Relaxed crystal structures

BaMg2Tl2 (I4/mmm), relaxed in r2SCAN:
{"group": "I4/mmm", "cell": {"a": 4.89, "c": 12.625}, "sites": [["Ba", "2a", 0, 0, 0], ["Mg", "4d", 0, 0.5, 0.25], ["Tl", "4e", 0, 0, 0.3807]]}

BaIn2Ga2 (I4/mmm), relaxed in PBEsol:
{"group": "I4/mmm", "cell": {"a": 4.721, "c": 11.249}, "sites": [["Ba", "2a", 0, 0, 0], ["In", "4d", 0, 0.5, 0.25], ["Ga", "4e", 0, 0, 0.388]]}

BaIn2Pb2 (I4/mmm), relaxed in PBEsol:
{"group": "I4/mmm", "cell": {"a": 4.909, "c": 13.615}, "sites": [["Ba", "2a", 0, 0, 0], ["In", "4d", 0, 0.5, 0.25], ["Pb", "4e", 0, 0, 0.3847]]}

BaMg2Cd2 (I4/mmm), relaxed in PBEsol:
{"group": "I4/mmm", "cell": {"a": 4.674, "c": 12.984}, "sites": [["Ba", "2a", 0, 0, 0], ["Mg", "4d", 0, 0.5, 0.25], ["Cd", "4e", 0, 0, 0.3884]]}

BaCd2In2 (I4/mmm), relaxed in PBEsol:
{"group": "I4/mmm", "cell": {"a": 4.73, "c": 12.442}, "sites": [["Ba", "2a", 0, 0, 0], ["In", "4d", 0, 0.5, 0.25], ["Cd", "4e", 0, 0, 0.3886]]}

BaCd2In2 (I4/mmm), relaxed in r2SCAN:
{"group": "I4/mmm", "cell": {"a": 4.855, "c": 12.32}, "sites": [["Ba", "2a", 0, 0, 0], ["In", "4d", 0, 0.5, 0.25], ["Cd", "4e", 0, 0, 0.3861]]}
